Relaxed surfaces of Fe3GaGe2 (P6/mmm)

Miller indices refer to the conventional cell with roughly a = 5.0 Å, c = 4.0 Å. A slab's termination, or an adsorbate's site, needn't be the most stable one. Unless it was free, the lattice is the bulk crystal's, which may come from another functional.

A (10-10) slab with Fe2Ga2Ge4 beyond the crystal's formula (Fe14Ga6Ge12), relaxed in r2SCAN:
32
Lattice="4.9856 0 0 0 8.0997 0 0 0 25.6537" pbc="T T F"
Ge 0 2.025 7.301
Ge 0 6.075 7.301
Ga 2.493 0 8.393
Ga 2.493 4.05 8.393
Fe 0 0 8.485
Fe 0 4.05 8.485
Ge 0 2.025 9.925
Ge 0 6.075 9.925
Fe 1.251 0 10.661
Fe 3.735 0 10.661
Fe 1.251 4.05 10.661
Fe 3.735 4.05 10.661
Ge 2.493 2.025 11.363
Ge 2.493 6.075 11.363
Ga 0 0 12.827
Fe 2.493 0 12.827
Ga 0 4.05 12.827
Fe 2.493 4.05 12.827
Ge 2.493 2.025 14.291
Ge 2.493 6.075 14.291
Fe 1.251 0 14.992
Fe 3.735 0 14.992
Fe 1.251 4.05 14.992
Fe 3.735 4.05 14.992
Ge 0 2.025 15.728
Ge 0 6.075 15.728
Fe 0 0 17.169
Fe 0 4.05 17.169
Ga 2.493 0 17.261
Ga 2.493 4.05 17.261
Ge 0 2.025 18.352
Ge 0 6.075 18.352

A (10-10) slab with FeGa3Ge6 beyond the crystal's formula (Fe16Ga8Ge16), relaxed in r2SCAN:
40
Lattice="4.9856 0 0 0 8.0997 0 0 0 27.0929" pbc="T T F"
Ge 2.493 4.215 6.85
Ge 2.493 7.934 6.85
Ga 0 0.784 7.114
Ga 0 3.266 7.114
Ge 2.493 6.075 8.575
Ge 2.493 2.025 8.754
Fe 1.248 0.012 9.22
Fe 3.737 0.012 9.22
Fe 1.248 4.038 9.22
Fe 3.737 4.038 9.22
Ge 0 6.075 9.826
Ge 0 2.025 10.017
Fe 0 4.066 11.368
Ga 2.493 4.089 11.386
Fe 0 8.083 11.368
Ga 2.493 8.061 11.386
Ge 0 6.075 12.829
Ge 0 2.025 12.867
Fe 1.246 4.056 13.546
Fe 3.739 4.056 13.546
Fe 1.246 8.094 13.546
Fe 3.739 8.094 13.546
Ge 2.493 2.025 14.226
Ge 2.493 6.075 14.264
Ga 0 4.089 15.707
Fe 2.493 4.066 15.725
Ga 0 8.061 15.707
Fe 2.493 8.083 15.725
Ge 2.493 2.025 17.075
Ge 2.493 6.075 17.267
Fe 1.245 0.012 17.873
Fe 3.741 0.012 17.873
Fe 1.245 4.038 17.873
Fe 3.741 4.038 17.873
Ge 0 2.025 18.339
Ge 0 6.075 18.518
Ga 2.493 0.784 19.979
Ga 2.493 3.266 19.979
Ge 0 4.215 20.243
Ge 0 7.934 20.243

A (10-10) slab with FeGa5Ge4 beyond the crystal's formula (Fe28Ga14Ge22), relaxed in r2SCAN:
64
Lattice="8.0997 0 0 0 9.9711 0 0 0 25.6537" pbc="T T F"
Ga 2.024 0 7.322
Ge 2.025 4.986 7.298
Ge 6.075 4.986 7.308
Ge 6.074 0 7.365
Ga 0.019 2.488 8.395
Ga 4.031 2.488 8.395
Ga 0.019 7.483 8.395
Ga 4.031 7.483 8.395
Fe 4.063 0 8.481
Fe 8.086 0 8.481
Fe 0.001 4.986 8.489
Fe 4.049 4.986 8.489
Ge 2.025 4.986 9.924
Ge 6.075 4.986 9.926
Ge 2.025 0 9.98
Ge 6.075 0 9.979
Fe 0.002 1.252 10.66
Fe 4.048 1.252 10.66
Fe 0 3.734 10.664
Fe 4.05 3.734 10.664
Fe 0 6.237 10.664
Fe 4.05 6.237 10.664
Fe 0.002 8.72 10.66
Fe 4.048 8.72 10.66
Ge 2.025 2.499 11.377
Ge 6.075 2.497 11.37
Ge 2.025 7.472 11.377
Ge 6.075 7.474 11.37
Ga 0 0 12.827
Ga 4.05 0 12.827
Fe 0 2.496 12.827
Fe 4.05 2.496 12.827
Ga 0 4.986 12.827
Ga 4.05 4.986 12.827
Fe 0 7.475 12.827
Fe 4.05 7.475 12.827
Ge 2.025 2.497 14.284
Ge 6.075 2.499 14.277
Ge 2.025 7.474 14.284
Ge 6.075 7.472 14.277
Fe 4.052 1.252 14.994
Fe 8.097 1.252 14.994
Fe 0 3.734 14.99
Fe 4.05 3.734 14.99
Fe 0 6.237 14.99
Fe 4.05 6.237 14.99
Fe 4.052 8.72 14.994
Fe 8.097 8.72 14.994
Ge 2.025 0 15.675
Ge 6.075 0 15.674
Ge 2.025 4.986 15.728
Ge 6.075 4.986 15.73
Fe 0.014 0 17.173
Fe 4.036 0 17.173
Fe 4.051 4.986 17.165
Fe 8.099 4.986 17.165
Ga 4.069 2.488 17.259
Ga 8.081 2.488 17.259
Ga 4.069 7.483 17.259
Ga 8.081 7.483 17.259
Ge 2.026 0 18.288
Ga 6.075 0 18.332
Ge 2.025 4.986 18.346
Ge 6.075 4.986 18.355

A (10-10) slab with FeGa3Ge8 beyond the crystal's formula (Fe28Ga12Ge26), relaxed in r2SCAN:
66
Lattice="8.0997 0 0 0 9.9711 0 0 0 28.5321" pbc="T T F"
Ge 2.025 6.196 8.292
Ge 6.075 0.71 8.779
Ge 2.025 3.776 8.832
Ge 6.075 4.36 8.822
Ge 2.025 9.84 8.768
Ga 4.207 2.469 9.792
Ga 7.943 2.469 9.792
Ga 0.324 7.499 9.845
Ga 3.725 7.499 9.845
Fe 0.061 4.964 9.934
Fe 3.989 4.964 9.934
Fe 4.063 0.003 9.951
Fe 8.086 0.003 9.951
Ge 6.075 5.067 11.345
Ge 2.025 0.053 11.393
Ge 2.025 4.962 11.433
Ge 6.075 9.909 11.36
Fe 4.056 1.261 12.094
Fe 8.093 1.261 12.094
Fe 4.059 3.732 12.087
Fe 8.09 3.732 12.087
Fe 0.006 6.236 12.08
Fe 4.044 6.236 12.08
Fe 4.051 8.723 12.089
Fe 8.099 8.723 12.089
Ge 6.075 2.492 12.814
Ge 2.025 7.501 12.819
Ge 6.075 7.478 12.82
Ge 2.025 2.497 12.853
Ga 4.051 0.002 14.266
Ga 8.099 0.002 14.266
Fe 0 2.492 14.266
Fe 4.05 2.492 14.266
Ga 4.051 4.985 14.266
Ga 8.098 4.985 14.266
Fe -0.001 7.476 14.266
Fe 4.05 7.476 14.266
Ge 2.025 2.491 15.72
Ge 6.075 2.498 15.678
Ge 2.025 7.479 15.713
Ge 6.075 7.5 15.713
Fe 0.005 1.261 16.439
Fe 4.044 1.261 16.439
Fe 0.008 3.732 16.445
Fe 4.042 3.732 16.445
Fe 0 8.723 16.443
Fe 4.05 8.723 16.443
Fe 4.057 6.236 16.452
Fe 8.093 6.236 16.452
Ge 6.075 0.052 17.139
Ge 6.075 4.962 17.098
Ge 2.025 5.068 17.188
Ge 2.025 9.908 17.173
Fe 0.013 0.002 18.581
Fe 4.037 0.002 18.581
Fe 4.111 4.965 18.598
Fe 8.038 4.964 18.598
Ga 0.156 2.468 18.74
Ga 3.894 2.469 18.74
Ga 4.376 7.499 18.686
Ga 7.774 7.499 18.686
Ge 6.075 3.775 19.7
Ge 2.025 4.359 19.711
Ge 2.025 0.711 19.753
Ge 6.075 9.841 19.763
Ge 6.075 6.194 20.239

A (10-10) slab with FeGa3Ge10 beyond the crystal's formula (Fe28Ga12Ge28), relaxed in r2SCAN:
68
Lattice="8.0997 0 0 0 9.9711 0 0 0 28.5321" pbc="T T F"
Ge 2.025 1.287 8.591
Ge 6.075 3.849 8.598
Ge 6.075 6.272 8.599
Ge 2.025 8.832 8.591
Ge 6.075 0.071 8.808
Ge 2.025 5.055 8.813
Ga 0 2.566 9.808
Ga 4.05 2.565 9.808
Ga 0.001 7.552 9.808
Ga 4.049 7.552 9.808
Fe 0.057 0.073 9.948
Fe 3.993 0.073 9.948
Fe 4.106 5.059 9.955
Fe 8.044 5.059 9.954
Ge 2.025 0.074 11.383
Ge 6.075 0.074 11.385
Ge 2.025 5.059 11.392
Ge 6.075 5.058 11.391
Fe 0.004 1.329 12.096
Fe 4.046 1.329 12.096
Fe 4.053 3.8 12.094
Fe 8.096 3.8 12.094
Fe 4.053 6.317 12.094
Fe 8.096 6.317 12.094
Fe 0.004 8.788 12.096
Fe 4.046 8.788 12.096
Ge 2.025 2.57 12.836
Ge 6.075 2.559 12.837
Ge 2.025 7.548 12.837
Ge 6.075 7.558 12.836
Ga 0.016 0.073 14.28
Ga 4.034 0.073 14.28
Fe 0 2.562 14.275
Fe 4.05 2.562 14.275
Ga 4.063 5.059 14.264
Ga 8.086 5.059 14.264
Fe 0 7.556 14.275
Fe 4.05 7.556 14.275
Ge 2.025 2.581 15.712
Ge 6.075 2.575 15.714
Ge 2.025 7.537 15.712
Ge 6.075 7.543 15.713
Fe 4.051 3.805 16.434
Fe 8.098 3.805 16.434
Fe 4.052 6.312 16.434
Fe 8.098 6.312 16.434
Fe 0.002 1.332 16.461
Fe 4.048 1.333 16.461
Fe 0.002 8.785 16.461
Fe 4.048 8.785 16.461
Ge 6.075 0.073 17.145
Ge 2.025 0.073 17.15
Ge 2.025 5.059 17.167
Ge 6.075 5.059 17.171
Fe 0 0.073 18.621
Fe 4.05 0.073 18.621
Fe 0 5.059 18.571
Fe 4.05 5.059 18.571
Ga 0 2.644 18.739
Ga 4.05 2.644 18.739
Ga 0 7.473 18.739
Ga 4.05 7.473 18.739
Ge 2.025 1.286 19.818
Ge 6.075 1.286 19.816
Ge 2.025 5.06 19.766
Ge 6.075 5.059 19.769
Ge 2.025 8.834 19.817
Ge 6.075 8.834 19.815

A (10-10) slab with Fe2Ga4Ge2 beyond the crystal's formula (Fe14Ga8Ge10), relaxed in r2SCAN:
32
Lattice="4.9856 0 0 0 8.0997 0 0 0 25.6537" pbc="T T F"
Ga 0 2.025 7.327
Ge 0 6.074 7.373
Ga 2.493 0.033 8.398
Ga 2.493 4.017 8.398
Fe 0 4.063 8.488
Fe 0 8.087 8.487
Ge 0 2.025 9.979
Ge 0 6.075 9.983
Fe 1.252 0.003 10.663
Fe 3.734 0.003 10.663
Fe 1.252 4.048 10.663
Fe 3.734 4.048 10.663
Ge 2.493 2.025 11.39
Ge 2.493 6.075 11.38
Ga 0 0 12.827
Fe 2.493 0 12.827
Ga 0 4.05 12.827
Fe 2.493 4.05 12.827
Ge 2.493 2.025 14.274
Ge 2.493 6.075 14.263
Fe 1.252 4.052 14.991
Fe 3.734 4.052 14.991
Fe 1.252 8.097 14.991
Fe 3.734 8.097 14.991
Ge 0 2.025 15.671
Ge 0 6.075 15.675
Fe 0 0.013 17.166
Fe 0 4.036 17.166
Ga 2.493 4.083 17.255
Ga 2.493 8.066 17.256
Ge 0 2.025 18.281
Ga 0 6.075 18.327

A (10-10) slab with Fe2Ga2Ge12 beyond the crystal's formula (Fe14Ga6Ge20), relaxed in r2SCAN:
40
Lattice="4.9856 0 0 0 8.0997 0 0 0 27.0929" pbc="T T F"
Ge 3.925 0.695 6.893
Ge 3.924 3.354 6.893
Ge 1.061 4.746 6.893
Ge 1.061 7.404 6.893
Ge 0.88 2.025 8.112
Ge 4.106 6.075 8.112
Ga 2.493 0 9.126
Ga 2.493 4.05 9.126
Fe 0 0 9.252
Fe 0 4.05 9.251
Ge 4.946 2.025 10.671
Ge 0.04 6.075 10.671
Fe 3.732 0.01 11.375
Fe 3.732 4.041 11.375
Fe 1.254 4.059 11.375
Fe 1.254 8.09 11.375
Ge 2.464 2.025 12.119
Ge 2.521 6.075 12.119
Ga 0 0 13.546
Fe 2.493 0 13.546
Ga 0 4.05 13.546
Fe 2.493 4.05 13.546
Ge 2.521 2.025 14.973
Ge 2.464 6.075 14.973
Fe 1.254 0.01 15.718
Fe 1.254 4.041 15.718
Fe 3.732 4.059 15.718
Fe 3.732 8.09 15.718
Ge 0.04 2.025 16.422
Ge 4.946 6.075 16.422
Fe 0 0 17.841
Fe 0 4.05 17.842
Ga 2.493 0 17.966
Ga 2.493 4.05 17.967
Ge 4.106 2.025 18.981
Ge 0.88 6.075 18.981
Ge 1.061 0.695 20.2
Ge 1.061 3.354 20.199
Ge 3.924 4.746 20.199
Ge 3.925 7.404 20.2

A (10-10) slab with FeGa7Ge2 beyond the crystal's formula (Fe16Ga12Ge12), relaxed in r2SCAN:
40
Lattice="4.9856 0 0 0 8.0997 0 0 0 27.0929" pbc="T T F"
Ga 2.493 4.131 6.732
Ga 2.493 8.019 6.732
Ga 0 0.753 7.006
Ga 0 3.299 7.006
Ge 2.493 6.075 8.482
Ge 2.493 2.025 8.664
Fe 1.232 0.009 9.227
Fe 3.753 0.009 9.227
Fe 1.233 4.04 9.227
Fe 3.753 4.04 9.227
Ge 0 6.075 9.82
Ge 0 2.025 9.997
Fe 0 4.065 11.373
Ga 2.493 4.091 11.384
Fe 0 8.084 11.373
Ga 2.493 8.058 11.384
Ge 0 6.075 12.825
Ge 0 2.025 12.852
Fe 1.246 4.055 13.546
Fe 3.739 4.055 13.546
Fe 1.246 8.094 13.546
Fe 3.739 8.094 13.546
Ge 2.493 2.025 14.241
Ge 2.493 6.075 14.268
Ga 0 4.091 15.709
Fe 2.493 4.065 15.72
Ga 0 8.058 15.709
Fe 2.493 8.084 15.72
Ge 2.493 2.025 17.096
Ge 2.493 6.075 17.273
Fe 1.26 0.009 17.866
Fe 3.725 0.009 17.866
Fe 1.26 4.04 17.866
Fe 3.725 4.04 17.866
Ge 0 2.025 18.429
Ge 0 6.075 18.61
Ga 2.493 0.753 20.087
Ga 2.493 3.299 20.087
Ga 0 4.131 20.361
Ga 0 8.019 20.36
